Relaxed structures from a DFT study of the I2 stacking fault on (0001) in a random wurtzite Al0.667Sc0.333N alloy

They can include metastable forms and reference structures, such as a clean host or a free molecule. Learned potentials proposed many of the starting structures, and made any amorphous part.

The alloy (Al48N72Sc24), relaxed in r2SCAN:
144
Lattice="9.8047 -5.6607 0 0 11.3215 0 1.6341 -0.9435 15.2094" pbc="T T T"
Sc 1.546 6.57 0.007
Sc 1.547 0.975 0.111
Sc 3.318 3.766 0.131
Al 6.605 -1.909 0.155
Al 9.745 -1.918 0.155
Al 4.998 0.981 0.176
Al 8.113 0.999 0.204
Al 9.664 3.74 0.202
Al 6.572 3.788 0.213
Al 5.048 6.576 0.206
Al 8.118 6.633 0.191
N 6.58 -2.055 2.039
N 9.921 -1.966 2.035
N 3.278 9.422 2.021
N 8.201 -4.728 2.1
N 4.917 1.109 2.069
N 8.115 1.074 2.116
N 9.643 3.694 2.121
N 6.539 3.768 2.128
N 1.462 6.513 2.093
N 5.079 6.481 2.122
N 1.639 1.102 2.193
N 3.302 3.828 2.255
Sc 4.946 -0.917 2.649
Sc 8.212 -0.947 2.639
Sc 3.273 7.468 2.605
Sc 1.596 10.379 2.649
Al 9.774 -3.743 2.666
Al 3.311 1.935 2.721
Al 6.514 1.945 2.698
Al 9.758 1.868 2.709
Al 1.613 4.693 2.67
Al 4.987 4.664 2.74
Al 8.108 4.726 2.656
Al 6.59 7.491 2.712
N 6.492 -3.728 4.648
N 9.636 -3.668 4.554
N 3.382 1.78 4.643
N 1.537 4.77 4.582
N 8.059 4.798 4.589
N 1.739 -0.982 4.737
N 6.458 1.801 4.654
N 9.917 1.839 4.676
N 5.057 4.601 4.695
N 3.269 7.622 4.722
N 4.905 -0.976 4.763
N 8.1 -0.911 4.756
Al 9.779 -0.042 5.234
Sc 1.616 2.806 5.208
Al 6.541 5.747 5.243
Sc 9.784 -5.608 5.259
Al 8.116 -2.792 5.254
Al 3.316 -0.037 5.314
Al 6.471 -0.012 5.284
Al 4.909 2.728 5.288
Sc 8.175 2.838 5.267
Sc 3.331 5.615 5.27
Al 1.682 8.521 5.305
Al 4.87 8.501 5.268
N 9.818 -0.206 7.129
N 8.281 -2.877 7.16
N 6.375 0.04 7.197
N 6.574 5.909 7.17
N 4.747 8.431 7.175
N 9.817 -5.579 7.345
N 3.234 -0.002 7.255
N 4.774 2.71 7.273
N 1.631 2.776 7.304
N 1.63 8.649 7.276
N 8.279 2.933 7.428
N 3.445 5.529 7.396
Sc 1.64 6.567 7.734
Al 8.213 -4.641 7.837
Sc 6.502 -1.954 7.808
Al 9.825 -1.982 7.821
Al 3.284 -1.847 7.818
Sc 8.167 0.853 7.82
Sc 6.453 3.925 7.777
Al 1.656 0.941 7.88
Al 4.82 0.877 7.861
Al 3.218 3.674 7.859
Al 9.873 3.921 7.876
Al 4.936 6.671 7.852
N 8.198 -4.618 9.741
N 9.782 -1.966 9.742
N 3.452 -1.838 9.73
N 3.096 3.677 9.734
N 1.492 6.5 9.749
N 4.902 0.755 9.815
N 1.664 0.945 9.784
N 6.465 4.032 9.839
N 9.871 4.005 9.769
N 5.012 6.768 9.756
N 6.58 -1.957 9.883
N 8.165 0.737 9.886
Sc 8.193 2.879 10.16
Al 9.798 -5.52 10.323
Al 1.566 2.784 10.347
Sc 4.84 2.798 10.282
Sc 3.292 5.644 10.317
Al 6.586 5.873 10.345
Sc 1.692 8.501 10.251
Al 4.964 -2.781 10.442
Al 8.204 -2.821 10.399
Al 9.81 -0.155 10.363
Al 3.222 -0.056 10.364
Al 6.533 -0.135 10.364
N 9.738 -5.453 12.208
N 6.541 -0.175 12.223
N 9.985 -0.145 12.244
N 8.211 2.863 12.19
N 6.573 5.94 12.225
N 8.234 -2.778 12.318
N 3.032 -0.132 12.298
N 1.604 2.819 12.259
N 4.77 2.888 12.338
N 1.753 8.36 12.289
N 4.913 -2.806 12.436
N 3.308 5.655 12.48
Sc 4.854 0.847 12.752
Sc 8.231 0.889 12.759
Al 1.526 0.992 12.835
Sc 6.545 3.907 12.754
Sc 9.874 3.859 12.817
Al 8.186 -4.603 12.874
Al 6.631 -1.905 12.89
Al 9.854 -1.908 12.915
Al 3.176 3.737 12.866
Al 1.637 6.567 12.868
Al 4.956 6.618 12.909
Al 3.208 9.363 12.904
N 11.234 -4.645 14.729
N 11.232 1.016 14.75
N 3.126 3.621 14.729
N 8.193 -4.691 14.782
N 6.756 -1.795 14.802
N 5.019 0.818 14.789
N 6.706 3.837 14.825
N 5.077 6.465 14.814
N 3.075 9.334 14.809
N 9.816 -1.844 14.863
N 8.185 0.996 14.86
N 9.772 3.824 14.906
Sc 4.96 -2.821 15.194

The alloy (Al48N72Sc24), relaxed in r2SCAN:
144
Lattice="9.8047 -5.6607 0 0 11.3215 0 -1.6341 -0.9435 15.2104" pbc="T T T"
Sc 3.316 -1.888 0.004
Al 6.599 -1.901 0.138
Sc 1.555 0.953 0.085
Sc 3.318 3.758 0.088
Sc 1.536 6.554 0.067
Al 8.126 -4.687 0.211
Al 9.761 -1.94 0.19
Al 5 0.992 0.203
Al 8.114 1.014 0.181
Al 9.675 3.74 0.169
Al 6.574 3.807 0.234
Al 5.032 6.585 0.166
N 6.57 -2.032 2.01
N 8.216 -4.722 2.142
N 3.254 -1.917 2.051
N 1.667 1.055 2.141
N 4.929 1.129 2.122
N 8.114 1.099 2.069
N 0.141 3.648 2.104
N 5.056 6.506 2.054
N -0.147 9.357 2.055
N 3.309 3.793 2.189
N 6.536 3.812 2.177
N 1.436 6.461 2.188
Al 6.56 -3.811 2.64
Sc 4.931 -0.915 2.647
Sc 8.221 -0.921 2.557
Sc 3.264 7.449 2.644
Sc 1.566 -0.952 2.677
Al 0.045 1.854 2.725
Al 3.273 1.933 2.719
Al 6.561 1.97 2.71
Al 1.67 4.615 2.74
Al 4.923 4.714 2.683
Al 8.168 4.712 2.679
Al -0.087 7.566 2.7
N 6.395 -3.668 4.535
N 8.121 -0.852 4.65
N 0.092 1.786 4.645
N 8.291 4.7 4.608
N 4.799 4.802 4.615
N -0.004 7.676 4.627
N 3.197 1.793 4.674
N 6.659 1.86 4.674
N 1.774 4.581 4.698
N 1.629 -0.972 4.783
N 4.845 -0.909 4.763
N 3.217 7.595 4.753
Sc 8.158 -2.83 5.236
Al 6.517 -0.021 5.243
Sc 6.543 5.711 5.227
Al 4.866 -2.795 5.264
Al 0.034 -0.033 5.299
Al 3.2 -0.021 5.289
Al 1.636 2.72 5.293
Sc 4.91 2.837 5.283
Al 8.223 2.896 5.254
Sc 0.095 5.675 5.262
Al 3.274 5.729 5.277
Al 1.587 8.509 5.278
N 6.537 -0.2 7.14
N 5.028 -2.881 7.168
N -0.051 -0.004 7.241
N 3.096 0.022 7.205
N 8.163 3.005 7.225
N 3.303 5.89 7.198
N 1.45 8.418 7.177
N 8.164 -2.88 7.322
N 1.499 2.704 7.275
N 6.555 5.74 7.323
N 5.008 2.926 7.442
N 0.173 5.541 7.396
Sc 8.166 0.918 7.72
Sc 3.227 -1.975 7.795
Al 6.555 -1.976 7.833
Sc 4.885 0.845 7.828
Sc 3.18 3.91 7.794
Al 4.952 6.673 7.836
Al 0.002 9.475 7.812
Al 8.186 -4.717 7.88
Al 1.54 0.869 7.859
Al -0.051 3.681 7.858
Al 6.606 3.922 7.863
Al 1.664 6.666 7.862
N 8.018 0.847 9.738
N -0.172 3.677 9.734
N 4.933 6.7 9.742
N 0.176 9.482 9.725
N 8.198 -4.715 9.783
N 6.513 -1.962 9.752
N 1.626 0.751 9.815
N 6.609 4.007 9.756
N 1.745 6.766 9.76
N 3.312 -1.962 9.872
N 4.893 0.735 9.892
N 3.195 4.024 9.857
Sc 4.933 2.876 10.155
Al 8.102 -2.877 10.348
Sc 1.565 2.794 10.294
Sc 8.225 2.841 10.258
Sc 0.018 5.646 10.303
Al 6.532 5.8 10.324
Al 3.32 5.872 10.348
Al 4.935 -2.821 10.402
Al 6.539 -0.152 10.368
Al -0.053 -0.058 10.364
Al 3.262 -0.142 10.357
Al 1.696 8.539 10.435
N 3.275 -0.179 12.216
N 4.951 2.862 12.185
N 3.305 5.942 12.23
N 6.471 5.868 12.208
N 4.965 -2.775 12.328
N 8.14 -2.844 12.261
N -0.239 -0.135 12.297
N 6.714 -0.146 12.253
N 8.286 2.695 12.291
N 1.498 2.883 12.356
N 1.647 8.512 12.421
N 0.038 5.648 12.456
Sc 1.588 0.836 12.746
Sc 3.282 3.905 12.741
Al 8.061 -4.668 12.84
Sc 4.957 0.892 12.761
Sc 6.605 3.861 12.822
Al 3.355 -1.905 12.895
Al 6.592 -1.911 12.924
Al 8.183 0.898 12.866
Al -0.099 3.743 12.871
Al 1.674 6.615 12.9
Al 4.921 6.718 12.874
Al -0.053 9.355 12.889
N 7.968 -4.648 14.737
N 7.981 1.007 14.743
N -0.155 3.626 14.738
N 3.475 -1.786 14.81
N 1.761 0.806 14.78
N 3.444 3.838 14.812
N 1.78 6.46 14.802
N 4.929 6.634 14.782
N -0.181 9.32 14.78
N 6.561 -1.848 14.886
N 4.911 1.013 14.868
N 6.504 3.832 14.91

The alloy (Al48N72Sc24), relaxed in r2SCAN:
144
Lattice="9.8047 -5.6607 0 0 11.3215 0 0 1.8869 15.1992" pbc="T T T"
Sc 3.316 -1.903 0.044
Al 6.588 -1.915 0.147
Sc 1.558 0.962 0.08
Sc 3.32 3.765 0.088
Sc 1.54 6.56 0.066
Al 9.757 -1.934 0.187
Al 4.991 0.991 0.189
Al 8.1 1.02 0.181
Al 9.672 3.746 0.175
Al 6.576 3.811 0.234
Al 5.046 6.571 0.187
Al 8.129 6.633 0.225
N 6.55 -2.06 2.02
N 1.675 1.08 2.134
N 4.911 1.124 2.091
N 8.083 1.109 2.067
N 0.129 3.666 2.093
N 9.654 3.708 2.063
N 5.087 6.471 2.087
N 3.248 9.371 2.109
N 3.308 3.812 2.185
N 6.545 3.813 2.172
N 1.445 6.48 2.179
N 8.228 6.596 2.164
Sc 8.191 -0.918 2.527
Sc 4.932 -0.909 2.651
Al 0.054 1.88 2.723
Al 9.705 1.904 2.666
Al 3.286 1.952 2.715
Al 6.511 1.979 2.702
Al 1.657 4.631 2.72
Al 4.937 4.673 2.724
Al 8.168 4.709 2.701
Sc 3.308 7.396 2.671
Al 6.574 7.495 2.681
Sc 1.562 10.397 2.664
N 8.04 -0.836 4.601
N 0.115 1.847 4.638
N 9.73 1.974 4.578
N 1.733 4.596 4.649
N 6.436 7.627 4.604
N 3.275 1.855 4.658
N 6.483 1.924 4.651
N 4.835 4.619 4.676
N 8.29 4.686 4.666
N 4.86 -0.878 4.759
N 3.431 7.401 4.808
N 1.627 10.468 4.767
Sc 8.178 -2.784 5.244
Al 4.84 2.794 5.238
Al 8.142 2.799 5.198
Sc 0.004 5.668 5.225
Al 3.231 0.032 5.282
Al 6.507 0.062 5.261
Al 1.685 2.777 5.271
Al 3.274 5.524 5.323
Sc 6.544 5.665 5.282
Sc 1.708 8.465 5.305
Al 4.921 8.579 5.287
Al 0.037 11.374 5.297
N 8.167 2.63 7.102
N 3.097 -0.045 7.185
N 6.661 -0.025 7.167
N 1.595 2.814 7.222
N 4.733 2.835 7.158
N 4.949 8.748 7.207
N 8.189 -2.745 7.335
N 3.133 5.515 7.299
N 0.003 5.618 7.317
N 9.783 5.838 7.259
N 6.635 5.761 7.442
N 1.804 8.368 7.431
Sc 9.792 3.75 7.723
Al 6.592 -1.796 7.838
Sc 4.868 0.859 7.809
Al 8.196 0.861 7.825
Al 1.635 0.985 7.819
Sc 6.514 3.673 7.809
Sc 4.805 6.758 7.776
Al 3.183 3.68 7.852
Al 0.026 3.775 7.87
Al 1.587 6.503 7.875
Al 8.229 6.761 7.877
Al 3.302 9.513 7.862
N 6.571 -1.78 9.742
N 8.149 0.871 9.747
N 1.806 0.99 9.73
N 9.647 3.677 9.737
N 1.462 6.504 9.745
N 3.266 3.569 9.81
N 0.034 3.776 9.777
N 8.234 6.841 9.767
N 4.826 6.863 9.841
N 3.38 9.605 9.758
N 4.947 0.869 9.883
N 6.524 3.56 9.875
Sc 6.557 5.707 10.141
Al 8.167 -2.685 10.32
Al 9.735 -0.047 10.349
Sc 3.205 5.62 10.277
Sc 1.654 8.479 10.294
Al 4.955 8.709 10.34
Sc 0.049 11.332 10.256
Al 6.571 0.013 10.406
Al 3.328 0.051 10.439
Al 4.899 2.686 10.362
Al 8.171 2.678 10.367
Al 1.582 2.77 10.366
N 8.106 -2.619 12.203
N 4.911 2.649 12.219
N 6.579 5.694 12.17
N 4.94 8.775 12.223
N 9.77 -0.012 12.261
N 6.598 0.055 12.331
N 1.394 2.695 12.301
N 8.347 2.685 12.251
N 3.132 5.717 12.34
N 0.116 11.189 12.293
N 3.279 0.02 12.422
N 1.674 8.484 12.455
Sc 3.223 3.672 12.733
Sc 4.914 6.739 12.73
Al 9.693 -1.836 12.839
Sc 6.59 3.727 12.753
Sc 8.234 6.694 12.808
Al 6.555 -1.775 12.872
Al 1.584 0.862 12.895
Al 4.983 0.922 12.896
Al 8.221 0.921 12.925
Al 1.536 6.576 12.86
Al 0.012 9.391 12.863
Al 3.313 9.447 12.901
N 9.599 -1.816 14.734
N 9.61 3.84 14.743
N 1.477 6.461 14.727
N 6.566 -1.867 14.78
N 5.098 1.034 14.813
N 3.392 3.647 14.761
N 5.082 6.668 14.799
N 3.429 9.285 14.808
N 1.462 12.147 14.793
N 8.182 0.982 14.887
N 6.538 3.848 14.851
N 8.14 6.667 14.897

The alloy (Al48N72Sc24), relaxed in r2SCAN:
144
Lattice="9.8047 -5.6607 0 0 11.3215 0 -1.6341 0.9435 15.2221" pbc="T T T"
Al 6.592 -1.908 0.139
Sc 1.564 0.955 0.086
Sc 3.313 3.756 0.11
Sc 1.53 6.576 0.095
Al 8.125 -4.678 0.237
Al 9.743 -1.931 0.192
Al 4.983 0.979 0.184
Al 8.099 0.998 0.197
Al 9.681 3.74 0.194
Al 5.047 6.588 0.189
Al 6.562 3.801 0.273
N 6.557 -2.056 2.008
N 3.262 9.43 2.034
N 1.699 1.069 2.146
N 4.896 1.107 2.081
N 8.078 1.074 2.08
N 0.125 3.67 2.099
N 5.087 6.507 2.073
N -0.135 9.357 2.074
N 8.231 -4.717 2.172
N 3.297 3.816 2.203
N 6.519 3.8 2.244
N 1.429 6.525 2.247
Sc 8.187 -0.95 2.59
Sc 3.306 7.475 2.614
Sc 4.94 -0.925 2.662
Al 0.077 1.875 2.697
Al 6.499 1.923 2.694
Al 3.303 1.953 2.734
Al 1.644 4.653 2.711
Al 4.902 4.737 2.722
Al 8.181 4.707 2.667
Al 6.576 7.508 2.693
Al -0.158 7.575 2.721
Sc 1.588 10.382 2.687
N 6.453 -3.697 4.585
N 6.473 1.747 4.601
N 0.173 1.805 4.57
N 1.712 4.649 4.6
N 8.322 4.677 4.561
N 4.77 4.831 4.634
N -0.228 7.637 4.637
N 8.035 -0.939 4.652
N 3.337 1.873 4.674
N 3.351 7.601 4.689
N 1.713 -0.969 4.776
N 4.876 -0.973 4.754
Sc 6.525 3.789 5.092
Sc 1.546 6.65 5.13
Sc 8.212 -4.704 5.181
Al 1.713 0.938 5.239
Al 4.916 0.876 5.233
Al 8.058 0.889 5.207
Sc -0.001 3.741 5.245
Al 3.255 3.76 5.218
Al 4.92 6.669 5.226
Al 6.488 -1.895 5.274
Al 3.309 9.393 5.289
Al 0.047 9.472 5.26
N 5.021 0.816 7.142
N 8.106 0.767 7.117
N 5.051 6.691 7.144
N 6.574 -1.95 7.212
N 1.582 1.029 7.151
N 3.127 3.751 7.184
N 6.537 3.959 7.208
N 3.305 9.23 7.201
N 0.132 9.564 7.193
N 8.251 -4.677 7.306
N 1.393 6.702 7.275
N -0.006 3.756 7.357
Sc 8.201 2.792 7.693
Sc 3.221 5.793 7.735
Al 4.968 -2.841 7.802
Sc 3.265 -0.091 7.793
Al 6.558 -0.112 7.789
Al 0.073 0.069 7.805
Al 1.588 2.797 7.841
Sc 4.899 2.779 7.782
Al -0.12 5.629 7.809
Al 6.599 5.791 7.785
Al 1.631 8.536 7.83
Al 8.187 -2.833 7.874
N 4.937 -2.755 9.729
N 6.519 -0.08 9.733
N 0.18 0.048 9.741
N 8.053 2.726 9.744
N -0.202 5.617 9.716
N 6.567 5.879 9.713
N 8.178 -2.82 9.793
N 1.649 2.662 9.828
N 3.22 5.892 9.845
N 1.715 8.638 9.759
N 3.317 -0.073 9.887
N 4.902 2.642 9.886
Sc 4.923 4.752 10.248
Al 6.525 -3.657 10.342
Sc 1.547 4.717 10.299
Sc 8.211 4.732 10.268
Al 3.31 7.746 10.347
Al 8.1 -0.979 10.367
Al 1.698 -0.902 10.443
Al 4.943 -0.948 10.395
Al 6.549 1.738 10.363
Al -0.047 1.838 10.367
Al 3.28 1.752 10.377
Sc 0.009 7.545 10.413
N 6.474 -3.585 12.228
N 3.286 1.711 12.235
N 3.298 7.824 12.24
N 8.144 -0.955 12.283
N 4.971 -0.901 12.324
N 6.717 1.74 12.259
N -0.235 1.758 12.305
N 8.275 4.585 12.305
N 4.954 4.752 12.252
N 1.646 -0.927 12.438
N 1.489 4.794 12.362
N 0.031 7.543 12.538
Sc 1.592 2.735 12.737
Sc 4.964 2.77 12.799
Sc 3.275 5.798 12.784
Al 8.063 -2.784 12.854
Al 4.922 -2.724 12.882
Al 3.36 -0.025 12.889
Al 6.587 -0.027 12.93
Al 8.168 2.791 12.902
Al -0.105 5.633 12.918
Sc 6.609 5.749 12.889
Al 1.682 8.506 12.94
Al -0.053 11.245 12.894
N 4.934 -2.807 14.791
N 7.969 -2.762 14.759
N 3.48 0.095 14.8
N 1.754 2.702 14.769
N 7.963 2.895 14.776
N -0.159 5.527 14.785
N 1.788 8.35 14.845
N -0.191 11.21 14.786
N 6.548 0.036 14.885
N 4.903 2.902 14.902
N 3.44 5.724 14.854
N 6.496 5.717 14.977
Sc 1.685 -0.928 15.22

The alloy (Al48N72Sc24), relaxed in r2SCAN:
144
Lattice="9.8047 -5.6607 0 0 11.3215 0 0 -1.8869 15.2223" pbc="T T T"
Sc 3.324 -1.866 0.004
Sc 1.561 0.956 0.075
Sc 3.315 3.756 0.094
Sc 1.539 6.582 0.095
Al 8.124 -4.679 0.236
Al 6.59 -1.906 0.153
Al 9.735 -1.928 0.211
Al 4.982 0.977 0.188
Al 8.1 1 0.201
Al 9.682 3.738 0.185
Al 5.049 6.586 0.185
Al 6.565 3.799 0.267
N 6.55 -2.052 2.032
N 3.269 -1.871 2.038
N 1.691 1.072 2.128
N 4.886 1.111 2.084
N 8.08 1.085 2.088
N 0.108 3.675 2.133
N 9.671 3.69 2.061
N 5.089 6.5 2.069
N 8.228 -4.724 2.168
N 3.292 3.815 2.186
N 6.521 3.793 2.227
N 1.456 6.538 2.233
Sc 8.172 -0.925 2.612
Sc 3.331 7.499 2.615
Al 6.576 -3.825 2.696
Sc 1.576 -0.936 2.676
Sc 4.936 -0.906 2.689
Al 0.073 1.857 2.695
Al 6.486 1.926 2.698
Al 9.672 1.911 2.715
Al 3.284 1.959 2.729
Al 1.649 4.668 2.694
Al 4.905 4.721 2.707
Al 8.181 4.694 2.658
N 8.326 4.648 4.544
N 6.452 -3.724 4.592
N 0.173 1.759 4.57
N 6.437 1.753 4.614
N 9.638 1.959 4.624
N 1.707 4.674 4.577
N 4.775 4.794 4.61
N 8.028 -0.862 4.691
N 3.29 1.89 4.673
N 3.418 7.671 4.695
N 1.676 -0.975 4.757
N 4.891 -0.928 4.796
Sc 9.794 -1.945 5.148
Sc 6.548 3.771 5.112
Sc 1.652 6.669 5.13
Sc 8.21 -4.743 5.189
Al 6.504 -1.907 5.239
Al 8.075 0.997 5.215
Al 3.231 3.788 5.209
Al 4.909 6.604 5.225
Al 3.291 -1.845 5.301
Al 1.707 0.899 5.27
Al 4.845 0.926 5.272
Al 0.035 9.435 5.269
N 6.654 -2.055 7.141
N 8.131 1.134 7.149
N 4.941 6.407 7.146
N 9.752 -2.064 7.215
N 3.198 -1.813 7.205
N 1.634 0.925 7.217
N 4.747 0.928 7.229
N 3.058 3.863 7.164
N 6.661 3.86 7.211
N 0.059 9.463 7.207
N 8.218 -4.782 7.304
N 1.741 6.721 7.264
Sc 9.794 -0.023 7.723
Sc 4.888 -2.931 7.796
Al 8.192 -2.948 7.84
Sc 6.52 -0.069 7.757
Al 0.036 -0.01 7.83
Al 3.202 -0.032 7.837
Al 1.551 2.78 7.771
Sc 4.846 2.958 7.766
Al 8.231 2.954 7.763
Al 3.266 5.694 7.798
Al 6.593 5.656 7.823
Al 1.683 8.556 7.817
N 1.47 2.766 9.685
N 8.224 3.043 9.695
N 6.563 5.74 9.745
N 3.355 5.79 9.739
N 8.153 -2.91 9.769
N 3.271 -0.164 9.826
N 9.672 -0.104 9.768
N 0.035 0.002 9.763
N 1.801 8.543 9.752
N 4.949 -2.91 9.891
N 6.534 -0.192 9.865
N 4.851 3.061 9.874
Sc 6.569 1.921 10.235
Sc 3.196 1.877 10.326
Al 8.171 4.836 10.323
Sc 0.045 7.558 10.288
Al 6.575 -3.779 10.411
Al 9.752 -3.814 10.352
Al 4.91 -1.08 10.367
Al 8.172 -1.093 10.379
Al 1.59 -0.993 10.375
Sc 1.642 4.704 10.401
Al 4.946 4.915 10.358
Al 3.326 7.58 10.433
N 4.922 -1.119 12.226
N 6.599 1.92 12.24
N 8.114 4.912 12.216
N 4.934 4.997 12.248
N 9.786 -3.783 12.275
N 6.606 -3.731 12.334
N 1.398 -1.072 12.314
N 8.344 -1.089 12.273
N 0.103 7.416 12.321
N 3.126 1.96 12.389
N 3.279 7.561 12.43
N 1.668 4.709 12.53
Sc 3.228 -0.102 12.742
Sc 6.594 -0.058 12.805
Sc 4.918 2.968 12.777
Al 9.698 -5.609 12.856
Al 4.995 -2.855 12.888
Al 8.222 -2.858 12.933
Al 9.803 -0.042 12.904
Al 1.529 2.802 12.928
Sc 8.246 2.924 12.886
Al 3.317 5.678 12.941
Al 6.56 5.77 12.884
Al 1.584 8.413 12.896
N 9.599 -5.585 14.762
N 5.116 -2.734 14.799
N 3.391 -0.133 14.768
N 9.6 0.06 14.778
N 1.467 2.697 14.796
N 5.08 2.895 14.846
N 3.428 5.527 14.845
N 6.57 5.687 14.796
N 1.448 8.378 14.787
N 8.181 -2.795 14.896
N 6.537 0.068 14.904
N 8.132 2.887 14.97

The alloy (Al48N72Sc24), relaxed in r2SCAN:
144
Lattice="9.8047 -5.6607 0 0 11.3215 0 1.6341 0.9435 15.2155" pbc="T T T"
Sc 3.321 -1.862 0.004
Sc 1.564 0.956 0.081
Sc 3.323 3.757 0.087
Sc 1.536 6.572 0.111
Al 6.593 -1.908 0.151
Al 9.741 -1.933 0.198
Al 4.992 0.98 0.185
Al 8.102 0.997 0.201
Al 9.681 3.742 0.206
Al 5.044 6.587 0.184
Al 6.559 3.799 0.269
Al 8.123 6.645 0.254
N 6.554 -2.058 2.026
N 3.267 9.459 2.037
N 9.929 -1.996 2.103
N 1.7 1.071 2.133
N 4.907 1.113 2.079
N 8.087 1.072 2.088
N 9.665 3.7 2.088
N 5.075 6.507 2.067
N 3.314 3.814 2.174
N 6.509 3.793 2.23
N 8.224 6.604 2.202
N 1.447 6.519 2.262
Sc 8.19 -0.953 2.603
Sc 3.31 7.508 2.613
Al 9.894 -3.79 2.704
Sc 4.947 -0.902 2.674
Al 6.508 1.924 2.705
Al 9.661 1.913 2.722
Al 3.305 1.96 2.716
Al 1.663 4.63 2.692
Al 4.904 4.739 2.722
Al 8.155 4.693 2.672
Al 6.552 7.499 2.703
Sc 1.584 10.392 2.693
N 10.002 -3.875 4.578
N 6.495 1.74 4.621
N 3.331 1.887 4.642
N 9.617 1.969 4.631
N 1.741 4.593 4.567
N 8.255 4.652 4.568
N 4.768 4.848 4.639
N 6.396 7.597 4.602
N 8.042 -0.946 4.67
N 3.322 7.704 4.689
N 4.912 -0.91 4.772
N 1.683 10.365 4.785
Sc 1.594 6.587 5.069
Sc 8.209 6.619 5.123
Sc 9.827 -1.934 5.236
Al 8.113 0.9 5.207
Al 3.284 3.749 5.237
Sc 6.482 3.752 5.159
Al 9.8 3.813 5.237
Al 4.816 6.688 5.248
Al 6.484 -1.923 5.252
Al 1.745 0.933 5.263
Al 4.888 0.944 5.253
Al 3.327 9.505 5.302
N 8.272 0.8 7.124
N 6.567 -2.103 7.168
N 1.715 0.984 7.204
N 4.83 1.034 7.163
N 3.256 3.752 7.195
N 9.784 3.952 7.16
N 1.563 6.429 7.165
N 4.681 6.7 7.194
N 8.301 6.685 7.224
N 3.409 9.564 7.234
N 9.844 -1.951 7.331
N 6.391 3.762 7.305
Al 3.164 5.611 7.749
Sc 1.659 8.462 7.69
Al 8.222 -2.839 7.841
Sc 6.514 -0.098 7.775
Al 9.818 -0.103 7.824
Al 3.328 0.068 7.804
Al 1.669 2.821 7.836
Al 4.825 2.799 7.836
Sc 8.172 2.765 7.794
Sc 6.478 5.802 7.791
Al 9.883 5.783 7.757
Al 4.899 8.528 7.819
N 3.436 0.048 9.738
N 3.095 5.589 9.668
N 9.866 5.873 9.689
N 1.514 8.382 9.743
N 8.193 -2.751 9.756
N 9.785 -0.072 9.758
N 4.894 2.656 9.827
N 1.667 2.829 9.765
N 4.981 8.624 9.752
N 6.58 -0.076 9.875
N 8.177 2.642 9.896
N 6.481 5.902 9.898
Sc 8.204 4.761 10.236
Al 9.804 -3.658 10.325
Al 1.576 4.675 10.345
Sc 4.824 4.701 10.314
Sc 1.681 10.38 10.282
Al 4.959 -0.906 10.432
Al 8.208 -0.943 10.404
Al 9.82 1.74 10.377
Al 3.218 1.83 10.374
Al 6.542 1.751 10.366
Sc 3.276 7.524 10.398
Al 6.574 7.754 10.371
N 9.746 -3.584 12.215
N 6.553 1.709 12.224
N 8.239 4.756 12.238
N 8.239 -0.898 12.329
N 9.989 1.742 12.27
N 3.028 1.753 12.311
N 1.614 4.705 12.268
N 6.565 7.834 12.257
N 1.738 10.243 12.317
N 4.912 -0.927 12.432
N 4.757 4.786 12.376
N 3.302 7.538 12.526
Sc 4.859 2.725 12.735
Sc 8.233 2.772 12.785
Sc 6.55 5.799 12.76
Al 8.195 -2.721 12.883
Al 3.214 -0.079 12.897
Al 6.629 -0.024 12.888
Al 9.858 -0.028 12.927
Al 1.526 2.878 12.852
Al 3.164 5.63 12.92
Sc 9.883 5.754 12.895
Al 1.638 8.449 12.909
Al 4.945 8.509 12.943
N 8.205 -2.806 14.794
N 11.231 -2.762 14.757
N 6.753 0.096 14.797
N 5.029 2.695 14.763
N 11.241 2.894 14.785
N 3.106 5.526 14.784
N 6.716 5.729 14.83
N 5.051 8.359 14.849
N 3.077 11.21 14.788
N 9.817 0.034 14.886
N 8.178 2.901 14.889
N 9.766 5.72 14.984
